Relaxed structures from a DFT study of these cases:
- MoO2Cl2 adsorbed on a full inhibitor layer of benzenethiol (bound by PhSH + OH* → C6H5S* + H2O; 2.7 per nm²) on amorphous Al2O3 with 7.2 OH per nm²
- the reaction [C6H5S]* + MoO2Cl2 → Cl* + [C6H5S]MoO2Cl at a full inhibitor layer of benzenethiol (bound by PhSH + OH* → C6H5S* + H2O; 2.7 per nm²) on amorphous Al2O3 with 7.2 OH per nm²
- MoO2Cl2 adsorbed on a full inhibitor layer of benzenethiol (bound by PhSH + OH* → C6H5S* + H2O; 2.7 per nm²), less one molecule per cell, on amorphous Al2O3 with 7.2 OH per nm²
- the reaction [C6H5S]* + MoO2Cl2 → Cl* + [C6H5S]MoO2Cl at a full inhibitor layer of benzenethiol (bound by PhSH + OH* → C6H5S* + H2O; 2.7 per nm²), less one molecule per cell, on amorphous Al2O3 with 7.2 OH per nm²
- the reaction O-H* + MoO2Cl2 → O-MoO2Cl* + HCl at a full inhibitor layer of benzenethiol (bound by PhSH + OH* → C6H5S* + H2O; 2.7 per nm²), less one molecule per cell, on amorphous Al2O3 with 7.2 OH per nm²

They can include metastable forms and reference structures, such as a clean host or a free molecule. Learned potentials proposed many of the starting structures, and made any amorphous part.

A slab (Al36C18Cl2H26MoO60S3), relaxed in r2SCAN+rVV10 with the first 52 atoms held:
146
Lattice="10.3634 0 0 -0.0736 10.699 0 0 0 30" pbc="T T F"
H 0.559 4.656 6
H 9.607 0.713 6.199
H 5.632 10.403 6.731
O 0.467 5.129 6.829
O 9.748 10.666 6.761
H 9.216 6.821 7.071
O 5.081 10.394 7.52
H 5.85 3.325 7.611
H 1.074 0.032 7.696
O 8.667 6.339 7.703
O 9.895 2.857 7.856
O 7.309 9.059 7.923
O 7.394 1.112 8.008
O 5.21 2.731 8.013
O 2.407 3.369 8.13
Al 9.449 4.684 8.081
Al 1.776 5.05 8.104
O 2.843 6.349 8.106
Al 8.641 10.293 8.097
O 1.708 0.529 8.281
Al 1.059 2.227 8.485
Al 5.694 1.061 8.626
O 7.882 4.029 8.639
O 9.609 8.793 8.656
Al 8.473 2.212 8.85
Al 5.698 9.097 8.78
Al 8.071 7.672 8.858
O 3.776 9.044 9.201
Al 3.864 3.176 9.336
O 0.419 4.942 9.326
O 9.387 0.712 9.424
Al 3.141 7.388 9.432
O 4.031 1.361 9.509
O 6.329 7.542 9.528
Al 2.936 10.63 9.5
O 5.972 10.427 9.972
Al 6.879 4.149 10.114
O 0.801 2.328 10.245
O 5.134 4.168 10.174
Al 10.305 8.272 10.16
O 1.593 7.613 10.329
O 9.011 7.104 10.36
O 7.605 2.534 10.503
O 2.728 4.054 10.619
Al 0.226 0.58 10.739
O 4.096 6.629 10.674
Al 0.954 4.024 10.781
O 1.936 10.629 10.955
O 7.274 5.504 11.122
Al 5.875 6.843 11.183
O 9.971 9.604 11.252
Al 4.009 4.947 11.604
Al 5.891 10.103 11.634
Al 8.886 5.929 11.694
O 10.059 4.547 11.942
Al 8.009 1.81 12.086
Al 2.002 7.253 12.079
O 9.739 1.309 12.236
O 6.395 8.454 12.202
O 4.398 10.54 12.489
O 6.886 0.534 12.583
O 2.504 5.655 12.608
O 5.241 5.978 12.622
O 0.297 7.443 12.673
Al 2.564 10.413 12.673
O 4.513 3.566 12.764
Al 10.112 9.134 12.896
O 2.748 8.552 13.021
O 7.602 3.102 13.164
O 2.317 1.426 13.33
O 8.629 5.947 13.486
O 0.9 10.223 13.542
Al 0.414 1.202 13.734
Al 3.497 2.594 13.833
Al 6.005 3.347 13.783
Al 9.715 4.389 13.796
Al 7.107 8.533 13.888
Al 5.408 0.257 13.999
O 8.857 8.633 13.986
O 0.314 2.918 14.342
Al 5.162 6.172 14.331
Al 2.293 5.387 14.387
O 5.069 1.906 14.491
O 0.567 5.528 14.505
Al 9.981 7.047 14.454
H 1.278 3.268 14.661
O 2.619 3.739 14.792
O 6.53 7.163 14.791
Al 2.861 8.361 14.847
O 6.655 10.022 14.81
O 6.053 4.729 14.905
O 3.533 6.654 14.863
O 3.902 9.926 14.896
O 9.473 0.903 15.033
Al 7.653 5.638 15.081
O 1.05 8.049 15.206
O 8.652 4.143 15.27
Al 8.108 0.021 15.752
Al 9.18 2.565 15.834
H 3.901 10.252 15.815
O 8.906 6.683 15.912
H 0.917 8.118 16.165
O 7.595 1.674 16.301
H 8.576 7.471 16.412
H 6.894 1.884 16.929
H 2.033 0.595 17.202
S 2.907 8.627 17.392
S 8.088 9.187 17.388
Cl 1.968 5.773 17.45
C 3.054 0.651 17.566
S 0.16 2.793 17.587
H 3.063 2.79 17.643
O 5.289 6.375 17.616
H 7.778 4.017 17.692
C 3.633 1.886 17.829
C 3.701 10.169 17.809
C 4.988 10.239 18.337
C 4.913 1.952 18.374
C 9.479 9.174 18.505
H 5.553 9.34 18.528
C 5.616 0.781 18.635
H 5.341 2.915 18.63
C 8.307 4.176 18.626
Mo 3.912 6.651 18.563
H 9.479 7.014 18.601
H 9.764 0.612 18.662
C 9.613 3.704 18.796
C 9.914 7.934 18.976
C 10.035 10.346 19.011
H 6.606 0.819 19.079
H 6.663 5.236 19.49
C 7.671 4.874 19.646
O 4.322 7.756 19.777
C 0.545 7.882 19.947
C 10.264 3.957 20.009
Cl 3.719 4.805 19.952
C 0.681 10.279 19.962
H 0.919 3.61 20.144
H 1.19 0.501 20.333
H 0.868 6.913 20.31
C 1.119 9.048 20.438
C 8.32 5.115 20.85
C 9.62 4.652 21.022
H 1.907 8.996 21.179
H 7.82 5.661 21.639
H 10.144 4.837 21.953

A slab (Al36C18Cl2H26MoO60S3), relaxed in r2SCAN+rVV10 with the first 52 atoms held:
146
Lattice="10.3634 0 0 -0.0736 10.699 0 0 0 30" pbc="T T F"
H 0.559 4.656 6
H 9.607 0.713 6.199
H 5.632 10.403 6.731
O 0.467 5.129 6.829
O 9.748 10.666 6.761
H 9.216 6.821 7.071
O 5.081 10.394 7.52
H 5.85 3.325 7.611
H 1.074 0.032 7.696
O 8.667 6.339 7.703
O 9.895 2.857 7.856
O 7.309 9.059 7.923
O 7.394 1.112 8.008
O 5.21 2.731 8.013
O 2.407 3.369 8.13
Al 9.449 4.684 8.081
Al 1.776 5.05 8.104
O 2.843 6.349 8.106
Al 8.641 10.293 8.097
O 1.708 0.529 8.281
Al 1.059 2.227 8.485
Al 5.694 1.061 8.626
O 7.882 4.029 8.639
O 9.609 8.793 8.656
Al 8.473 2.212 8.85
Al 5.698 9.097 8.78
Al 8.071 7.672 8.858
O 3.776 9.044 9.201
Al 3.864 3.176 9.336
O 0.419 4.942 9.326
O 9.387 0.712 9.424
Al 3.141 7.388 9.432
O 4.031 1.361 9.509
O 6.329 7.542 9.528
Al 2.936 10.63 9.5
O 5.972 10.427 9.972
Al 6.879 4.149 10.114
O 0.801 2.328 10.245
O 5.134 4.168 10.174
Al 10.305 8.272 10.16
O 1.593 7.613 10.329
O 9.011 7.104 10.36
O 7.605 2.534 10.503
O 2.728 4.054 10.619
Al 0.226 0.58 10.739
O 4.096 6.629 10.674
Al 0.954 4.024 10.781
O 1.936 10.629 10.955
O 7.274 5.504 11.122
Al 5.875 6.843 11.183
O 9.971 9.604 11.252
Al 4.009 4.947 11.604
Al 5.881 10.104 11.633
Al 8.89 5.923 11.698
O 10.074 4.557 11.947
Al 8.001 1.808 12.087
Al 2.008 7.267 12.075
O 9.721 1.292 12.223
O 6.385 8.457 12.203
O 4.391 10.555 12.491
O 6.873 0.533 12.587
O 2.504 5.657 12.605
O 5.238 5.982 12.625
O 0.313 7.449 12.678
Al 2.558 10.422 12.674
O 4.48 3.601 12.808
Al 10.121 9.143 12.899
O 2.759 8.556 13.027
O 7.566 3.101 13.148
O 2.31 1.449 13.325
O 8.648 5.949 13.488
O 0.91 10.242 13.533
Al 0.381 1.223 13.739
Al 3.51 2.562 13.819
Al 6.003 3.363 13.802
Al 9.747 4.37 13.818
Al 7.114 8.544 13.883
Al 5.416 0.259 13.997
O 8.86 8.627 13.974
O 0.207 2.884 14.346
Al 5.171 6.192 14.336
Al 2.292 5.441 14.363
O 5.064 1.91 14.497
O 0.586 5.532 14.535
Al 9.976 7.048 14.451
O 6.54 7.175 14.789
O 6.652 10.026 14.811
O 2.657 3.757 14.862
O 6.042 4.744 14.913
O 3.529 6.659 14.86
Al 2.858 8.383 14.859
O 3.899 9.949 14.902
H 1.742 3.402 15.049
O 9.489 0.825 15.053
Al 7.663 5.641 15.083
O 1.042 8.054 15.198
O 8.634 4.158 15.273
Al 9.26 2.569 15.747
Al 8.095 0.031 15.769
H 3.898 10.273 15.822
O 8.915 6.689 15.913
H 0.869 8.245 16.134
O 7.645 1.702 16.293
H 8.595 7.475 16.421
H 6.953 1.962 16.91
H 2.005 0.581 17.34
O 2.382 5.879 17.387
S 2.864 8.597 17.366
S 8.058 9.171 17.369
S 0.234 2.895 17.523
O 5.11 6.254 17.457
C 3.046 0.602 17.649
H 7.823 4.034 17.619
H 3.108 2.733 17.792
C 3.682 10.103 17.816
C 3.668 1.814 17.919
C 4.995 10.127 18.275
C 4.973 1.836 18.403
Mo 3.685 6.409 18.356
H 5.547 9.208 18.396
C 8.352 4.246 18.541
C 9.382 9.314 18.544
C 5.663 0.644 18.591
H 9.465 0.767 18.622
H 5.433 2.782 18.671
C 9.676 3.824 18.711
H 9.569 7.167 18.719
H 6.673 0.646 18.988
C 9.805 10.549 19.022
C 9.907 8.134 19.076
H 6.681 5.286 19.383
C 7.703 4.962 19.541
Cl 3.747 4.644 19.844
C 10.328 4.142 19.909
C 0.414 10.61 20.012
H 0.991 3.826 20.051
C 0.496 8.21 20.084
Cl 3.987 7.776 20.248
H 0.823 0.881 20.361
H 0.896 7.293 20.502
C 0.939 9.442 20.55
C 8.356 5.271 20.728
C 9.672 4.854 20.903
H 1.694 9.488 21.324
H 7.848 5.832 21.501
H 10.198 5.086 21.822

A slab (Al36C18Cl2H26MoO60S3), relaxed in r2SCAN+rVV10 with the first 52 atoms held:
146
Lattice="10.3634 0 0 -0.0736 10.699 0 0 0 30" pbc="T T F"
H 0.559 4.656 6
H 9.607 0.713 6.199
H 5.632 10.403 6.731
O 0.467 5.129 6.829
O 9.748 10.666 6.761
H 9.216 6.821 7.071
O 5.081 10.394 7.52
H 5.85 3.325 7.611
H 1.074 0.032 7.696
O 8.667 6.339 7.703
O 9.895 2.857 7.856
O 7.309 9.059 7.923
O 7.394 1.112 8.008
O 5.21 2.731 8.013
O 2.407 3.369 8.13
Al 9.449 4.684 8.081
Al 1.776 5.05 8.104
O 2.843 6.349 8.106
Al 8.641 10.293 8.097
O 1.708 0.529 8.281
Al 1.059 2.227 8.485
Al 5.694 1.061 8.626
O 7.882 4.029 8.639
O 9.609 8.793 8.656
Al 8.473 2.212 8.85
Al 5.698 9.097 8.78
Al 8.071 7.672 8.858
O 3.776 9.044 9.201
Al 3.864 3.176 9.336
O 0.419 4.942 9.326
O 9.387 0.712 9.424
Al 3.141 7.388 9.432
O 4.031 1.361 9.509
O 6.329 7.542 9.528
Al 2.936 10.63 9.5
O 5.972 10.427 9.972
Al 6.879 4.149 10.114
O 0.801 2.328 10.245
O 5.134 4.168 10.174
Al 10.305 8.272 10.16
O 1.593 7.613 10.329
O 9.011 7.104 10.36
O 7.605 2.534 10.503
O 2.728 4.054 10.619
Al 0.226 0.58 10.739
O 4.096 6.629 10.674
Al 0.954 4.024 10.781
O 1.936 10.629 10.955
O 7.274 5.504 11.122
Al 5.875 6.843 11.183
O 9.971 9.604 11.252
Al 4.009 4.947 11.604
Al 5.892 10.105 11.634
Al 8.888 5.928 11.694
O 10.056 4.541 11.942
Al 8.011 1.812 12.086
Al 2 7.25 12.076
O 9.741 1.313 12.237
O 6.394 8.456 12.205
O 4.397 10.542 12.485
O 6.884 0.539 12.582
O 2.5 5.652 12.604
O 5.238 5.979 12.621
O 0.291 7.435 12.664
Al 2.564 10.413 12.672
O 4.515 3.563 12.76
Al 10.112 9.128 12.895
O 2.743 8.551 13.016
O 7.61 3.108 13.162
O 2.316 1.426 13.334
O 8.623 5.938 13.486
O 0.897 10.222 13.541
Al 0.411 1.199 13.739
Al 3.498 2.595 13.834
Al 6.007 3.344 13.779
Al 9.701 4.375 13.794
Al 7.104 8.533 13.892
Al 5.408 0.256 13.996
O 8.854 8.622 13.98
Al 5.156 6.17 14.33
O 0.314 2.913 14.362
Al 2.286 5.384 14.382
Al 9.975 7.037 14.447
O 5.072 1.904 14.488
O 0.559 5.518 14.497
H 1.272 3.265 14.666
O 2.629 3.743 14.795
O 6.526 7.162 14.79
Al 2.856 8.357 14.843
O 6.659 10.029 14.812
O 6.049 4.726 14.897
O 3.525 6.65 14.858
O 3.911 9.915 14.886
O 9.466 0.905 15.032
Al 7.645 5.627 15.077
O 1.039 8.045 15.19
O 8.651 4.137 15.279
Al 8.103 0.034 15.757
H 3.915 10.236 15.807
Al 9.196 2.567 15.864
O 8.898 6.678 15.91
H 0.901 8.133 16.147
O 7.612 1.681 16.332
H 8.564 7.476 16.395
H 6.933 1.908 16.978
H 2.065 0.606 17.117
Cl 1.887 5.806 17.444
S 2.888 8.628 17.377
S 8.091 9.181 17.378
C 3.075 0.653 17.513
H 3.111 2.793 17.57
O 5.222 6.343 17.576
S 0.108 2.8 17.676
H 8.721 5.09 17.743
C 3.663 1.883 17.778
C 3.698 10.163 17.787
H 10.175 0.458 18.329
C 4.973 10.222 18.346
C 4.93 1.939 18.354
Mo 3.861 6.62 18.547
C 9.493 9.099 18.476
C 5.611 0.76 18.641
H 5.369 2.898 18.606
C 8.469 4.475 18.599
H 5.519 9.316 18.56
C 9.185 3.293 18.808
H 9.134 7.006 18.838
C 10.263 10.204 18.817
H 6.592 0.794 19.104
C 9.726 7.872 19.098
H 6.956 5.801 19.334
C 7.494 4.876 19.505
O 4.301 7.715 19.762
C 0.878 10.09 19.797
Cl 3.656 4.761 19.901
C 8.921 2.532 19.95
H 1.541 0.265 20.054
H 9.485 1.628 20.139
C 0.351 7.765 20.068
C 1.109 8.874 20.428
H 0.523 6.804 20.539
C 7.219 4.106 20.63
C 7.942 2.94 20.85
H 1.879 8.787 21.184
H 6.458 4.422 21.331
H 7.749 2.338 21.731

A slab (Al36C18H26O58S3), relaxed in r2SCAN+rVV10 with the first 52 atoms held:
141
Lattice="10.3634 0 0 -0.0736 10.699 0 0 0 30" pbc="T T F"
H 0.559 4.656 6
H 9.607 0.713 6.199
H 5.632 10.403 6.731
O 0.467 5.129 6.829
O 9.748 10.666 6.761
H 9.216 6.821 7.071
O 5.081 10.394 7.52
H 5.85 3.325 7.611
H 1.074 0.032 7.696
O 8.667 6.339 7.703
O 9.895 2.857 7.856
O 7.309 9.059 7.923
O 7.394 1.112 8.008
O 5.21 2.731 8.013
O 2.407 3.369 8.13
Al 9.449 4.684 8.081
Al 1.776 5.05 8.104
O 2.843 6.349 8.106
Al 8.641 10.293 8.097
O 1.708 0.529 8.281
Al 1.059 2.227 8.485
Al 5.694 1.061 8.626
O 7.882 4.029 8.639
O 9.609 8.793 8.656
Al 8.473 2.212 8.85
Al 5.698 9.097 8.78
Al 8.071 7.672 8.858
O 3.776 9.044 9.201
Al 3.864 3.176 9.336
O 0.419 4.942 9.326
O 9.387 0.712 9.424
Al 3.141 7.388 9.432
O 4.031 1.361 9.509
O 6.329 7.542 9.528
Al 2.936 10.63 9.5
O 5.972 10.427 9.972
Al 6.879 4.149 10.114
O 0.801 2.328 10.245
O 5.134 4.168 10.174
Al 10.305 8.272 10.16
O 1.593 7.613 10.329
O 9.011 7.104 10.36
O 7.605 2.534 10.503
O 2.728 4.054 10.619
Al 0.226 0.58 10.739
O 4.096 6.629 10.674
Al 0.954 4.024 10.781
O 1.936 10.629 10.955
O 7.274 5.504 11.122
Al 5.875 6.843 11.183
O 9.971 9.604 11.252
Al 4.009 4.947 11.604
Al 5.885 10.104 11.63
Al 8.891 5.924 11.696
O 10.069 4.547 11.954
Al 7.994 1.811 12.089
Al 1.998 7.281 12.079
O 9.717 1.302 12.226
O 6.379 8.453 12.203
O 4.387 10.56 12.453
O 6.873 0.532 12.589
O 2.479 5.654 12.568
O 5.233 5.977 12.62
O 0.298 7.45 12.685
Al 2.56 10.408 12.704
O 4.469 3.608 12.809
Al 10.102 9.145 12.903
O 2.756 8.537 13.056
O 7.558 3.108 13.151
O 2.281 1.455 13.307
O 8.634 5.945 13.487
O 0.891 10.237 13.545
Al 0.365 1.216 13.744
Al 3.49 2.559 13.804
Al 5.988 3.358 13.805
Al 9.722 4.36 13.821
Al 7.089 8.542 13.889
Al 5.379 0.26 13.984
O 8.837 8.625 13.977
Al 2.264 5.419 14.305
Al 5.138 6.181 14.323
O 0.202 2.879 14.392
O 5.047 1.916 14.483
O 0.564 5.524 14.541
Al 9.968 7.054 14.463
O 2.587 3.736 14.817
O 6.507 7.166 14.788
O 6.607 10.021 14.812
O 3.8 10.057 14.805
H 1.639 3.368 14.886
O 6.017 4.742 14.921
O 3.495 6.592 14.871
Al 2.857 8.383 14.922
O 9.437 0.83 15.044
Al 7.639 5.635 15.052
O 1.022 8.038 15.222
O 8.614 4.156 15.276
H 3.71 10.441 15.701
Al 8.047 0.035 15.769
Al 9.221 2.562 15.773
O 8.871 6.696 15.913
H 0.924 8.184 16.18
O 7.595 1.705 16.299
H 8.525 7.498 16.379
H 2.024 0.43 16.921
H 6.949 1.973 16.962
S 3.154 8.444 17.259
C 3 0.533 17.389
H 2.9 2.674 17.446
S 7.991 9.188 17.399
C 3.488 1.8 17.7
S 0.044 2.869 17.669
H 8.558 5.082 17.656
C 3.663 10.078 17.711
H 10.122 0.451 18.276
C 4.699 1.941 18.372
C 9.444 9.087 18.422
C 4.862 10.236 18.415
C 8.302 4.464 18.507
H 5.072 2.926 18.631
C 5.408 0.801 18.742
H 5.433 9.357 18.681
C 10.233 10.186 18.738
C 9.068 3.319 18.752
H 9.096 6.989 18.78
C 9.708 7.85 19.017
H 6.693 5.719 19.165
H 6.344 0.896 19.285
C 7.272 4.823 19.368
C 0.899 10.056 19.663
H 1.577 0.225 19.901
C 8.797 2.558 19.893
C 0.383 7.728 19.929
H 9.394 1.68 20.106
C 1.16 8.831 20.262
H 0.58 6.76 20.376
C 6.996 4.054 20.493
C 7.77 2.928 20.754
H 1.97 8.733 20.975
H 6.197 4.336 21.167
H 7.575 2.328 21.635

A slab (Al36C18ClH25MoO60S3), relaxed in r2SCAN+rVV10 with the first 52 atoms held:
144
Lattice="10.3634 0 0 -0.0736 10.699 0 0 0 30" pbc="T T F"
H 0.559 4.656 6
H 9.607 0.713 6.199
H 5.632 10.403 6.731
O 0.467 5.129 6.829
O 9.748 10.666 6.761
H 9.216 6.821 7.071
O 5.081 10.394 7.52
H 5.85 3.325 7.611
H 1.074 0.032 7.696
O 8.667 6.339 7.703
O 9.895 2.857 7.856
O 7.309 9.059 7.923
O 7.394 1.112 8.008
O 5.21 2.731 8.013
O 2.407 3.369 8.13
Al 9.449 4.684 8.081
Al 1.776 5.05 8.104
O 2.843 6.349 8.106
Al 8.641 10.293 8.097
O 1.708 0.529 8.281
Al 1.059 2.227 8.485
Al 5.694 1.061 8.626
O 7.882 4.029 8.639
O 9.609 8.793 8.656
Al 8.473 2.212 8.85
Al 5.698 9.097 8.78
Al 8.071 7.672 8.858
O 3.776 9.044 9.201
Al 3.864 3.176 9.336
O 0.419 4.942 9.326
O 9.387 0.712 9.424
Al 3.141 7.388 9.432
O 4.031 1.361 9.509
O 6.329 7.542 9.528
Al 2.936 10.63 9.5
O 5.972 10.427 9.972
Al 6.879 4.149 10.114
O 0.801 2.328 10.245
O 5.134 4.168 10.174
Al 10.305 8.272 10.16
O 1.593 7.613 10.329
O 9.011 7.104 10.36
O 7.605 2.534 10.503
O 2.728 4.054 10.619
Al 0.226 0.58 10.739
O 4.096 6.629 10.674
Al 0.954 4.024 10.781
O 1.936 10.629 10.955
O 7.274 5.504 11.122
Al 5.875 6.843 11.183
O 9.971 9.604 11.252
Al 4.009 4.947 11.604
Al 5.887 10.108 11.642
Al 8.91 5.934 11.709
O 10.028 4.496 11.915
Al 1.973 7.208 12.046
Al 8.029 1.808 12.079
O 6.403 8.465 12.218
O 9.737 1.261 12.251
O 4.41 10.567 12.547
O 6.871 0.561 12.595
O 5.271 5.959 12.604
O 0.233 7.364 12.564
Al 2.566 10.434 12.641
O 2.533 5.689 12.704
O 4.53 3.562 12.769
O 2.802 8.575 12.805
Al 10.143 9.077 12.888
O 7.641 3.101 13.173
O 2.316 1.429 13.361
O 8.609 5.895 13.49
O 0.941 10.168 13.554
Al 0.387 1.148 13.786
Al 3.499 2.606 13.81
Al 6.032 3.355 13.788
Al 9.638 4.242 13.774
Al 7.159 8.514 13.888
Al 5.47 0.292 13.997
O 8.908 8.602 14.012
Al 5.242 6.174 14.299
O 0.155 2.793 14.4
O 5.067 1.92 14.52
O 0.484 5.341 14.466
Al 10.07 6.946 14.453
Al 2.192 5.649 14.569
Al 2.878 8.299 14.56
O 2.642 3.819 14.805
O 6.601 7.149 14.805
O 6.661 10.006 14.81
H 1.717 3.472 14.918
O 6.064 4.723 14.914
O 3.706 6.73 14.883
O 1.341 7.594 14.934
O 3.841 9.788 14.984
O 9.521 0.729 15.146
Al 7.702 5.612 15.083
O 8.605 4.098 15.335
Al 9.275 2.522 15.796
Al 8.017 10.672 15.807
O 8.973 6.657 15.929
H 3.79 10.064 15.91
O 7.654 1.644 16.331
H 8.64 7.461 16.383
O 2.182 5.63 16.729
H 6.963 1.982 16.904
H 1.86 0.552 17.285
S 7.839 9.104 17.418
H 3.234 2.572 17.593
H 8.685 5.146 17.629
C 2.848 0.475 17.725
O 4.679 6.521 17.723
S 0.046 2.845 17.756
S 2.145 8.585 17.828
C 3.623 1.611 17.912
Mo 3.014 6.469 17.968
C 3.263 9.924 18.141
H 9.834 0.473 18.351
C 4.872 1.51 18.521
C 8.332 4.537 18.451
H 5.465 2.401 18.701
C 9.069 9.157 18.692
C 4.517 9.817 18.743
C 9.029 3.363 18.757
C 5.348 0.268 18.931
H 6.694 5.828 18.939
H 4.907 8.853 19.046
C 9.84 10.281 18.965
C 7.231 4.925 19.207
H 8.626 7.133 19.279
H 6.324 0.188 19.395
C 9.214 8.017 19.487
C 8.634 2.625 19.878
Cl 2.584 5.538 19.978
C 0.37 10.273 20.031
H 1.036 0.464 20.222
H 9.18 1.733 20.155
C 6.826 4.172 20.305
C 10.111 8.015 20.546
C 7.545 3.031 20.644
C 0.509 9.144 20.83
H 5.971 4.479 20.895
H 10.212 7.12 21.151
H 7.259 2.445 21.51
H 1.207 9.14 21.658

A slab (Al36C18Cl2H26MoO60S3), relaxed in r2SCAN+rVV10 with the first 52 atoms held:
146
Lattice="10.3634 0 0 -0.0736 10.699 0 0 0 30" pbc="T T F"
H 0.559 4.656 6
H 9.607 0.713 6.199
H 5.632 10.403 6.731
O 0.467 5.129 6.829
O 9.748 10.666 6.761
H 9.216 6.821 7.071
O 5.081 10.394 7.52
H 5.85 3.325 7.611
H 1.074 0.032 7.696
O 8.667 6.339 7.703
O 9.895 2.857 7.856
O 7.309 9.059 7.923
O 7.394 1.112 8.008
O 5.21 2.731 8.013
O 2.407 3.369 8.13
Al 9.449 4.684 8.081
Al 1.776 5.05 8.104
O 2.843 6.349 8.106
Al 8.641 10.293 8.097
O 1.708 0.529 8.281
Al 1.059 2.227 8.485
Al 5.694 1.061 8.626
O 7.882 4.029 8.639
O 9.609 8.793 8.656
Al 8.473 2.212 8.85
Al 5.698 9.097 8.78
Al 8.071 7.672 8.858
O 3.776 9.044 9.201
Al 3.864 3.176 9.336
O 0.419 4.942 9.326
O 9.387 0.712 9.424
Al 3.141 7.388 9.432
O 4.031 1.361 9.509
O 6.329 7.542 9.528
Al 2.936 10.63 9.5
O 5.972 10.427 9.972
Al 6.879 4.149 10.114
O 0.801 2.328 10.245
O 5.134 4.168 10.174
Al 10.305 8.272 10.16
O 1.593 7.613 10.329
O 9.011 7.104 10.36
O 7.605 2.534 10.503
O 2.728 4.054 10.619
Al 0.226 0.58 10.739
O 4.096 6.629 10.674
Al 0.954 4.024 10.781
O 1.936 10.629 10.955
O 7.274 5.504 11.122
Al 5.875 6.843 11.183
O 9.971 9.604 11.252
Al 4.009 4.947 11.604
Al 5.899 10.09 11.625
Al 8.882 5.941 11.721
O 10.062 4.559 11.951
Al 8.002 1.807 12.085
Al 1.996 7.274 12.073
O 9.718 1.293 12.213
O 6.393 8.436 12.205
O 4.39 10.547 12.423
O 6.868 0.541 12.577
O 2.49 5.658 12.578
O 5.236 5.988 12.625
O 0.292 7.446 12.675
Al 2.566 10.402 12.697
O 4.485 3.603 12.792
Al 10.097 9.142 12.905
O 2.759 8.531 13.039
O 7.603 3.083 13.195
O 2.277 1.458 13.29
O 8.626 5.952 13.531
O 0.896 10.229 13.543
Al 0.367 1.206 13.723
Al 3.493 2.559 13.781
Al 6.003 3.345 13.798
Al 9.707 4.377 13.813
Al 7.092 8.492 13.893
Al 5.373 0.254 13.953
O 8.84 8.612 13.991
Al 2.275 5.436 14.319
Al 5.164 6.166 14.33
O 0.16 2.862 14.364
Al 9.97 7.041 14.45
O 5.041 1.905 14.461
O 0.571 5.515 14.524
O 2.59 3.738 14.797
O 6.576 9.978 14.765
O 3.773 10.079 14.76
H 1.654 3.374 14.889
O 6.018 4.718 14.908
O 3.52 6.604 14.884
O 6.523 7.148 14.86
Al 2.872 8.392 14.897
O 9.395 0.791 14.993
O 1.051 8.02 15.197
O 8.664 4.176 15.319
Al 7.622 5.623 15.258
Al 9.139 2.507 15.64
H 3.651 10.493 15.637
Al 7.982 0.02 15.728
O 8.968 6.71 15.984
O 7.504 1.716 16.149
H 0.971 8.105 16.16
H 8.688 7.502 16.502
H 1.835 0.395 16.683
H 6.914 2.058 16.83
C 2.746 0.622 17.233
H 2.39 2.736 17.239
S 3.193 8.573 17.237
S 7.978 9.309 17.442
C 3.045 1.94 17.562
Cl 10.148 2.675 17.575
C 3.508 10.269 17.65
S 7.354 4.636 17.77
Cl 1.346 5.602 17.762
H 5.358 6.758 17.918
H 0.423 8.842 18.164
C 4.144 2.237 18.355
C 4.612 10.579 18.457
H 4.351 3.263 18.638
Mo 9.573 5.263 18.568
C 9.067 10.052 18.644
C 4.944 1.198 18.818
C 0.019 9.625 18.794
H 5.258 9.779 18.797
C 5.38 6.221 18.86
O 9.139 6.83 18.994
C 6.303 5.203 19.083
H 7.607 0.648 19.384
C 8.633 0.329 19.5
H 5.773 1.422 19.481
H 3.735 7.315 19.666
C 0.823 10.188 19.777
C 4.467 6.541 19.858
H 1.848 9.851 19.877
O 9.724 4.476 20.042
C 6.331 4.527 20.304
C 9.443 0.896 20.473
H 7.068 3.75 20.47
C 0.398 0.48 20.613
H 9.048 1.676 21.114
C 4.484 5.866 21.071
C 5.423 4.865 21.296
H 1.033 0.927 21.368
H 3.766 6.12 21.841
H 5.447 4.341 22.243
